Relaxed structures from a DFT study of Si substituting for Ru at the coincidence interface of RuAl(110) with Si-terminated 3C-SiC(111)

They can include metastable forms and reference structures, such as a clean host or a free molecule. Learned potentials proposed many of the starting structures, and made any amorphous part.

A slab (Al78C80Ru77Si81, net moment 10.5 μB), relaxed in r2SCAN with the first 66 atoms held:
316
Lattice="-8.9482 8.4365 0 -5.9655 -12.6547 0 0 0 33.66" pbc="T T F"
Si -3.815 -3.89 14.043
Si -0.074 -0.059 14.044
Si -10.504 2.497 14.022
Si -5.266 -9.76 14.102
Si -7.515 -7.658 14.121
Si -4.512 -6.818 14.068
Si -9.772 -5.571 14.098
Si -6.78 -4.674 14.054
Si -11.979 -3.455 14.092
Si -9.026 -2.583 14.074
Si -6.049 -1.75 14.074
Si -3.044 -0.958 14.117
Si -11.249 -0.465 14.066
Si -8.294 0.38 14.081
Si -5.274 1.254 14.079
Si -2.323 2.077 14.072
Si -7.533 3.328 14.097
Si -4.564 4.195 14.066
Si -9.776 5.386 14.07
Si -6.815 6.277 14.053
C -4.012 -8.504 14.644
C -8.513 -4.281 14.636
C -10.742 -2.168 14.622
C -6.299 4.602 14.642
C -7.003 -9.369 14.675
C -9.242 -7.257 14.709
C -3.278 -5.556 14.661
C -11.516 -5.171 14.701
C -5.529 -3.414 14.696
C -2.553 -2.675 14.686
C -7.768 -1.312 14.749
C -4.812 -0.457 14.726
C -10.011 0.809 14.672
C -7.011 1.589 14.706
C -4.04 2.533 14.726
C -9.258 3.713 14.658
C -8.579 6.693 14.696
C -6.235 -6.356 14.803
C -13.73 -3.068 14.751
C -1.851 0.372 14.762
Ru -6.372 -0.106 16.366
Ru -6.388 -4.475 16.504
Ru -9.369 -4.341 16.546
Ru -3.488 -0.151 16.487
Ru -0.463 -0.214 16.475
Ru -9.481 -8.559 16.567
Ru -6.478 -8.618 16.611
Ru -12.351 -4.352 16.628
Ru -3.326 -4.41 16.563
Ru -9.439 -0.077 16.608
Al -11.008 1.851 16.601
Al -7.975 -6.51 16.725
Al -10.937 -6.439 16.668
Al -4.968 -2.362 16.663
Al -13.923 -2.303 16.742
Al -2.024 -2.256 16.685
Al -10.909 -2.214 16.676
Al -7.884 -2.237 16.699
Ru -12.575 -0.149 16.739
Al -7.847 1.945 16.654
Al -4.851 2.02 16.721
Ru -6.439 4.141 16.685
Al -7.944 6.161 16.658
Al -7.885 -10.7 16.758
Al -4.991 -6.472 16.762
Ru -9.382 3.953 16.754
Si -5.339 -9.702 6.505
Si -7.565 -7.611 6.519
Si -4.591 -6.765 6.511
Si -9.779 -5.51 6.519
Si -6.809 -4.666 6.52
Si -3.834 -3.812 6.505
Si -9.024 -2.555 6.514
Si -6.063 -1.706 6.511
Si -3.094 -0.865 6.515
Si -11.295 -0.42 6.507
Si -0.131 -0.042 6.513
Si -8.303 0.4 6.506
Si -5.321 1.242 6.514
Si -2.344 2.081 6.515
Si -10.543 2.509 6.501
Si -7.565 3.345 6.508
Si -4.574 4.193 6.519
Si -9.809 5.456 6.513
Si -6.838 6.286 6.514
Si -12.04 -3.395 6.851
C -7.062 -9.308 7.13
C -4.078 -8.464 7.122
C -9.297 -7.198 7.138
C -6.317 -6.359 7.139
C -3.332 -5.513 7.109
C -11.534 -5.098 7.105
C -8.546 -4.247 7.134
C -5.566 -3.402 7.125
C -13.781 -2.98 7.093
C -2.586 -2.558 7.128
C -10.781 -2.133 7.096
C -7.798 -1.292 7.132
C -4.82 -0.448 7.136
C -1.841 0.392 7.14
C -10.038 0.814 7.123
C -7.056 1.657 7.126
C -4.071 2.502 7.135
C -9.296 3.766 7.12
C -6.311 4.609 7.124
C -8.556 6.716 7.134
Si -7.055 -9.307 9.033
Si -4.072 -8.467 9.028
Si -9.287 -7.205 9.039
Si -6.307 -6.364 9.038
Si -3.326 -5.52 9.012
Si -8.535 -4.254 9.041
Si -5.557 -3.409 9.025
Si -2.583 -2.567 9.027
Si -7.788 -1.298 9.032
Si -4.815 -0.454 9.035
Si -1.84 0.384 9.039
Si -10.035 0.814 9.023
Si -7.051 1.653 9.026
Si -4.067 2.498 9.037
Si -9.293 3.757 9.021
Si -6.312 4.599 9.026
Si -8.555 6.705 9.037
Si -11.528 -5.101 9.066
Si -13.776 -2.983 9.06
Si -10.773 -2.138 9.063
C -6.555 -11.005 9.649
C -11.028 -6.79 9.648
C -5.056 -5.104 9.639
C -13.27 -4.681 9.648
C -2.078 -4.262 9.636
C -12.514 -1.73 9.646
C -9.524 -0.882 9.638
C -11.771 1.224 9.634
C -8.784 2.065 9.641
C -5.801 2.912 9.646
C -8.043 5.013 9.647
C -8.781 -8.895 9.661
C -5.802 -8.06 9.658
C -8.041 -5.947 9.662
C -10.274 -3.838 9.66
C -7.288 -2.992 9.652
C -4.313 -2.146 9.654
C -1.337 -1.307 9.659
C -6.545 -0.036 9.657
C -3.565 0.803 9.664
Si -5.049 -5.112 11.534
Si -2.075 -4.268 11.533
Si -9.524 -0.885 11.546
Si -11.764 1.212 11.535
Si -8.776 2.058 11.541
Si -5.797 2.916 11.546
Si -8.044 5.001 11.55
Si -6.545 -11.003 11.556
Si -8.778 -8.89 11.566
Si -5.79 -8.066 11.566
Si -11.029 -6.794 11.555
Si -8.032 -5.955 11.564
Si -13.264 -4.684 11.553
Si -10.27 -3.843 11.575
Si -7.284 -2.996 11.551
Si -4.31 -2.156 11.552
Si -12.502 -1.734 11.561
Si -1.335 -1.32 11.559
Si -6.543 -0.034 11.559
Si -3.561 0.801 11.565
C -3.81 -3.849 12.146
C -11.251 -0.473 12.144
C -10.515 2.471 12.134
C -5.283 -9.77 12.176
C -7.514 -7.635 12.196
C -4.548 -6.798 12.164
C -9.774 -5.544 12.182
C -6.776 -4.695 12.159
C -12.014 -3.436 12.172
C -9.008 -2.576 12.166
C -6.039 -1.73 12.176
C -3.068 -0.897 12.201
C -0.092 -0.045 12.161
C -8.276 0.367 12.167
C -5.286 1.23 12.178
C -2.312 2.06 12.175
C -7.527 3.307 12.17
C -4.55 4.178 12.154
C -9.775 5.423 12.16
C -6.809 6.278 12.155
Ru -6.448 -10.722 18.743
Al -7.958 -8.584 18.705
Ru -12.399 -6.478 18.735
Ru -3.46 -6.51 18.745
Ru -9.441 -6.445 18.727
Al -13.895 -4.377 18.741
Al -7.912 -4.359 18.678
Al -4.936 -4.38 18.68
Ru -9.407 -2.26 18.697
Ru -6.422 -2.257 18.675
Ru -12.409 -2.232 18.723
Ru -3.476 -2.24 18.698
Al -10.871 -0.156 18.748
Al -4.962 -0.155 18.699
Al -1.944 -0.174 18.727
Al -7.913 -0.148 18.707
Ru -3.437 1.926 18.741
Ru -9.439 1.998 18.668
Ru -6.419 1.95 18.692
Al -4.901 4.067 18.748
Ru -9.422 6.146 18.676
Al -5.022 -8.594 18.828
Ru -6.461 -6.477 18.765
Al -10.94 -4.344 18.759
Al -10.989 4.075 18.793
Al -7.886 4.07 18.831
Ru -9.41 -8.589 20.839
Al -10.917 -6.474 20.843
Al -7.939 -6.466 20.842
Ru -12.41 -4.365 20.848
Ru -9.414 -4.356 20.834
Ru -6.438 -4.357 20.818
Ru -3.488 -4.373 20.848
Al -13.898 -2.258 20.844
Al -10.906 -2.251 20.829
Al -7.923 -2.251 20.823
Al -4.951 -2.254 20.835
Al -1.98 -2.269 20.811
Ru -6.437 -0.152 20.818
Ru -3.457 -0.163 20.835
Ru -0.471 -0.167 20.833
Ru -9.411 -0.14 20.828
Al -10.907 1.96 20.84
Al -7.936 1.961 20.813
Al -4.947 1.95 20.836
Ru -9.433 4.064 20.849
Al -7.926 6.165 20.829
Al -7.929 -10.717 20.857
Ru -6.477 -8.593 20.87
Al -4.961 -6.486 20.865
Ru -12.403 -0.143 20.86
Ru -6.417 4.054 20.855
Ru -12.406 -6.478 22.946
Ru -9.403 -6.473 22.936
Al -10.917 -4.365 22.947
Al -7.932 -4.357 22.948
Al -7.925 -0.154 22.937
Al -4.942 -0.157 22.942
Al -10.909 -0.146 22.943
Al -1.966 -0.149 22.946
Ru -6.441 1.95 22.948
Ru -3.468 1.953 22.95
Al -7.921 4.065 22.946
Ru -9.451 6.169 22.923
Ru -6.432 -10.7 22.955
Al -7.944 -8.597 22.974
Al -4.964 -8.585 22.955
Ru -6.458 -6.475 22.983
Ru -3.466 -6.478 22.969
Al -13.896 -4.374 22.951
Al -4.962 -4.373 22.96
Ru -12.404 -2.254 22.952
Ru -9.425 -2.253 22.952
Ru -6.434 -2.261 22.958
Ru -3.449 -2.27 22.971
Ru -9.413 1.954 22.955
Al -10.916 4.053 22.952
Al -4.946 4.068 22.955
Al -10.864 -6.476 24.95
Al -7.987 6.174 24.944
Al -7.935 -10.699 25.025
Ru -9.446 -4.356 25.047
Ru -3.446 -4.372 25.046
Ru -9.422 -0.153 25.032
Ru -6.429 -0.167 25.035
Ru -3.443 -0.164 25.048
Ru -12.418 -0.136 25.038
Ru -0.461 -0.146 25.047
Ru -9.399 4.053 25.047
Ru -9.444 -8.596 25.057
Ru -6.458 -8.581 25.06
Al -7.981 -6.47 25.11
Al -4.972 -6.468 25.091
Ru -12.413 -4.418 25.105
Ru -6.454 -4.367 25.051
Al -10.931 -2.251 25.066
Al -7.934 -2.262 25.063
Al -4.933 -2.273 25.087
Al -1.921 -2.271 25.102
Al -13.898 -2.25 25.058
Al -7.911 1.947 25.065
Al -4.951 1.944 25.055
Al -10.909 1.959 25.063
Ru -6.435 4.118 25.108
Ru -6.505 -10.634 27.14
Al -8.006 -8.508 27.145
Al -4.983 -8.528 27.146
Si -12.409 -6.48 27.065
Al -8 -4.383 27.139
Al -4.948 -4.37 27.132
Al -13.939 -4.226 27.143
Al -10.916 -4.22 27.144
Al -7.918 -0.168 27.125
Al -4.914 -0.212 27.138
Al -1.897 -0.229 27.135
Al -10.928 -0.14 27.125
Ru -3.395 1.896 27.141
Al -7.933 3.917 27.144
Al -4.912 3.922 27.149
Al -10.849 4.082 27.132
Ru -9.704 -6.464 27.187
Ru -3.451 -6.456 27.152
Ru -6.501 -6.446 27.177
Ru -6.445 -2.285 27.155
Ru -3.399 -2.292 27.171
Ru -12.44 -2.189 27.16
Ru -9.413 -2.218 27.159
Ru -9.433 1.914 27.155
Ru -6.409 1.882 27.159
Ru -9.148 6.163 27.182

A slab (Al78C80Ru77Si81, net moment 8.2 μB), relaxed in r2SCAN with the first 66 atoms held:
316
Lattice="-8.9482 8.4365 0 -5.9655 -12.6547 0 0 0 33.66" pbc="T T F"
Si -3.815 -3.89 14.043
Si -0.074 -0.059 14.044
Si -10.504 2.497 14.022
Si -5.266 -9.76 14.102
Si -7.515 -7.658 14.121
Si -4.512 -6.818 14.068
Si -9.772 -5.571 14.098
Si -6.78 -4.674 14.054
Si -11.979 -3.455 14.092
Si -9.026 -2.583 14.074
Si -6.049 -1.75 14.074
Si -3.044 -0.958 14.117
Si -11.249 -0.465 14.066
Si -8.294 0.38 14.081
Si -5.274 1.254 14.079
Si -2.323 2.077 14.072
Si -7.533 3.328 14.097
Si -4.564 4.195 14.066
Si -9.776 5.386 14.07
Si -6.815 6.277 14.053
C -4.012 -8.504 14.644
C -8.513 -4.281 14.636
C -10.742 -2.168 14.622
C -6.299 4.602 14.642
C -7.003 -9.369 14.675
C -9.242 -7.257 14.709
C -3.278 -5.556 14.661
C -11.516 -5.171 14.701
C -5.529 -3.414 14.696
C -2.553 -2.675 14.686
C -7.768 -1.312 14.749
C -4.812 -0.457 14.726
C -10.011 0.809 14.672
C -7.011 1.589 14.706
C -4.04 2.533 14.726
C -9.258 3.713 14.658
C -8.579 6.693 14.696
C -6.235 -6.356 14.803
C -13.73 -3.068 14.751
C -1.851 0.372 14.762
Ru -6.372 -0.106 16.366
Ru -6.388 -4.475 16.504
Ru -9.369 -4.341 16.546
Ru -3.488 -0.151 16.487
Ru -0.463 -0.214 16.475
Ru -9.481 -8.559 16.567
Ru -6.478 -8.618 16.611
Ru -12.351 -4.352 16.628
Ru -3.326 -4.41 16.563
Ru -9.439 -0.077 16.608
Al -11.008 1.851 16.601
Al -7.975 -6.51 16.725
Al -10.937 -6.439 16.668
Al -4.968 -2.362 16.663
Al -13.923 -2.303 16.742
Al -2.024 -2.256 16.685
Al -10.909 -2.214 16.676
Al -7.884 -2.237 16.699
Ru -12.575 -0.149 16.739
Al -7.847 1.945 16.654
Al -4.851 2.02 16.721
Ru -6.439 4.141 16.685
Al -7.944 6.161 16.658
Al -7.885 -10.7 16.758
Al -4.991 -6.472 16.762
Ru -9.382 3.953 16.754
Si -11.052 -6.768 4.661
Si -6.709 6.279 6.448
Si -5.339 -9.703 6.504
Si -4.6 -6.769 6.512
Si -9.868 -5.607 6.465
Si -6.823 -4.678 6.498
Si -3.837 -3.813 6.49
Si -9.041 -2.57 6.493
Si -6.066 -1.706 6.498
Si -3.089 -0.86 6.501
Si -11.304 -0.43 6.504
Si -0.116 -0.031 6.487
Si -8.322 0.376 6.496
Si -5.299 1.249 6.488
Si -2.338 2.097 6.489
Si -10.562 2.497 6.494
Si -4.59 4.314 6.466
Si -9.798 5.472 6.484
Si -7.591 -7.604 6.562
Si -12.038 -3.406 6.878
Si -7.554 3.357 6.871
C -8.505 6.709 7.049
C -7.06 -9.306 7.129
C -4.081 -8.462 7.124
C -6.319 -6.357 7.142
C -3.335 -5.512 7.106
C -8.585 -4.286 7.057
C -5.573 -3.405 7.108
C -13.782 -2.976 7.101
C -2.578 -2.558 7.109
C -10.781 -2.131 7.103
C -7.804 -1.303 7.121
C -4.82 -0.442 7.122
C -1.837 0.398 7.119
C -10.044 0.813 7.118
C -7.055 1.642 7.092
C -4.083 2.553 7.058
C -9.303 3.765 7.099
C -9.28 -7.204 7.24
C -11.537 -5.078 7.21
C -6.322 4.6 7.202
Si -7.056 -9.308 9.033
Si -4.075 -8.47 9.028
Si -6.311 -6.362 9.039
Si -3.331 -5.522 9.01
Si -8.551 -4.269 9.001
Si -5.561 -3.411 9.01
Si -2.581 -2.562 9.011
Si -7.794 -1.307 9.021
Si -4.809 -0.453 9.021
Si -1.836 0.39 9.018
Si -10.04 0.808 9.022
Si -4.064 2.516 9.001
Si -8.538 6.71 8.996
Si -9.277 -7.207 9.082
Si -11.532 -5.09 9.094
Si -13.777 -2.985 9.058
Si -10.773 -2.142 9.061
Si -7.044 1.645 9.051
Si -9.298 3.763 9.052
Si -6.312 4.603 9.088
C -6.556 -11.005 9.648
C -5.056 -5.102 9.636
C -2.082 -4.259 9.629
C -7.297 -3.002 9.627
C -4.312 -2.147 9.639
C -12.514 -1.731 9.647
C -1.327 -1.307 9.63
C -9.524 -0.881 9.637
C -6.544 -0.045 9.648
C -3.566 0.813 9.636
C -11.772 1.225 9.633
C -8.784 2.064 9.639
C -8.78 -8.904 9.674
C -5.803 -8.058 9.659
C -11.028 -6.786 9.681
C -8.038 -5.939 9.675
C -13.279 -4.682 9.658
C -10.267 -3.835 9.671
C -5.795 2.905 9.655
C -8.052 5.023 9.658
Si -5.049 -5.111 11.532
Si -2.077 -4.266 11.535
Si -7.287 -3.001 11.538
Si -4.309 -2.155 11.542
Si -1.331 -1.318 11.544
Si -9.523 -0.886 11.545
Si -11.765 1.211 11.535
Si -8.776 2.057 11.547
Si -6.546 -11.004 11.554
Si -8.777 -8.897 11.571
Si -5.792 -8.067 11.565
Si -11.029 -6.793 11.573
Si -8.03 -5.949 11.568
Si -13.27 -4.684 11.555
Si -10.265 -3.841 11.577
Si -12.503 -1.736 11.56
Si -6.542 -0.038 11.558
Si -3.56 0.804 11.551
Si -5.791 2.911 11.555
Si -8.049 5.009 11.559
C -3.81 -3.848 12.142
C -11.251 -0.473 12.143
C -10.515 2.472 12.132
C -5.284 -9.77 12.176
C -7.515 -7.635 12.196
C -4.548 -6.798 12.162
C -9.772 -5.542 12.189
C -6.774 -4.693 12.161
C -12.013 -3.438 12.172
C -9.005 -2.574 12.167
C -6.04 -1.734 12.166
C -3.066 -0.896 12.186
C -0.096 -0.045 12.162
C -8.274 0.367 12.165
C -5.285 1.224 12.177
C -2.312 2.056 12.178
C -7.526 3.309 12.166
C -4.549 4.175 12.161
C -9.78 5.426 12.159
C -6.811 6.279 12.162
Ru -6.447 -10.723 18.744
Al -7.958 -8.584 18.706
Ru -12.399 -6.478 18.741
Ru -3.458 -6.51 18.739
Ru -9.442 -6.444 18.729
Al -13.894 -4.378 18.744
Al -7.915 -4.359 18.677
Al -4.935 -4.38 18.676
Ru -9.409 -2.26 18.697
Ru -6.423 -2.257 18.671
Ru -12.409 -2.236 18.725
Ru -3.475 -2.239 18.696
Al -10.872 -0.157 18.746
Al -4.964 -0.154 18.696
Al -1.942 -0.174 18.727
Al -7.911 -0.147 18.703
Ru -3.438 1.927 18.742
Ru -9.437 1.997 18.67
Ru -6.419 1.954 18.695
Ru -9.421 6.147 18.678
Al -5.02 -8.595 18.827
Ru -6.463 -6.478 18.764
Al -10.941 -4.346 18.761
Al -10.986 4.076 18.791
Al -7.885 4.071 18.832
Al -4.902 4.068 18.75
Ru -9.411 -8.588 20.843
Al -7.949 -6.468 20.848
Ru -9.417 -4.358 20.836
Ru -6.438 -4.361 20.809
Ru -3.486 -4.37 20.838
Al -13.896 -2.261 20.849
Al -10.909 -2.255 20.833
Al -7.922 -2.252 20.815
Al -4.96 -2.252 20.821
Al -1.971 -2.267 20.815
Ru -3.459 -0.16 20.831
Ru -0.47 -0.167 20.837
Ru -9.411 -0.14 20.823
Ru -6.441 -0.145 20.817
Al -10.908 1.961 20.833
Al -7.933 1.965 20.818
Al -4.949 1.954 20.842
Al -7.922 6.166 20.841
Al -7.929 -10.716 20.857
Ru -6.474 -8.595 20.866
Al -10.921 -6.473 20.856
Al -4.95 -6.488 20.852
Ru -12.411 -4.371 20.855
Ru -12.399 -0.151 20.86
Ru -9.431 4.067 20.851
Ru -6.418 4.062 20.861
Al -4.954 -8.591 22.948
Al -7.924 -4.367 22.936
Al -4.962 -4.372 22.942
Ru -9.419 -2.257 22.948
Ru -6.441 -2.257 22.948
Ru -3.465 -2.264 22.94
Al -10.904 -0.15 22.942
Al -4.952 -0.15 22.934
Al -1.971 -0.153 22.94
Al -7.93 -0.148 22.935
Al -10.924 4.063 22.941
Ru -9.432 6.171 22.94
Ru -6.436 -10.703 22.959
Al -7.939 -8.593 22.968
Ru -12.406 -6.478 22.992
Ru -9.421 -6.475 22.954
Ru -6.443 -6.48 22.954
Ru -3.458 -6.48 22.959
Al -13.894 -4.378 22.962
Al -10.913 -4.372 22.956
Ru -12.401 -2.259 22.957
Ru -9.42 1.959 22.951
Ru -6.443 1.954 22.952
Ru -3.463 1.956 22.954
Al -7.924 4.071 22.954
Al -4.948 4.072 22.966
Ru -9.424 -8.582 25.047
Ru -6.44 -8.589 25.048
Al -7.927 -6.475 25.049
Ru -9.415 -4.368 25.037
Ru -6.437 -4.366 25.038
Ru -3.463 -4.372 25.034
Al -1.976 -2.263 25.037
Ru -12.41 -0.153 25.035
Ru -9.421 -0.152 25.041
Ru -3.461 -0.153 25.037
Ru -0.481 -0.158 25.037
Ru -6.436 -0.15 25.031
Ru -9.429 4.068 25.036
Al -7.934 -10.696 25.056
Al -10.895 -6.475 25.059
Al -4.956 -6.48 25.062
Ru -12.403 -4.375 25.102
Al -13.909 -2.259 25.063
Al -10.9 -2.255 25.064
Al -7.926 -2.257 25.06
Al -4.947 -2.26 25.056
Al -10.916 1.955 25.061
Al -7.94 1.953 25.062
Al -4.94 1.956 25.058
Ru -6.444 4.076 25.104
Al -7.956 6.176 25.05
Al -7.93 -8.598 27.129
Al -4.952 -8.591 27.127
Ru -9.389 -6.468 27.132
Al -4.948 -4.371 27.121
Al -13.962 -4.335 27.112
Al -10.844 -4.312 27.115
Al -7.917 -4.334 27.123
Ru -12.415 -2.283 27.145
Ru -3.445 -2.263 27.147
Al -10.936 -0.166 27.127
Al -7.907 -0.142 27.127
Al -4.945 -0.149 27.122
Al -1.972 -0.137 27.12
Ru -6.432 1.975 27.144
Al -10.93 4.029 27.117
Al -8.004 4.008 27.113
Al -4.891 4.034 27.117
Ru -9.464 6.169 27.123
Ru -6.454 -10.684 27.162
Ru -6.452 -6.474 27.156
Ru -3.474 -6.49 27.153
Ru -6.421 -2.252 27.154
Ru -9.399 -2.228 27.161
Ru -9.444 1.924 27.156
Ru -3.447 1.947 27.161
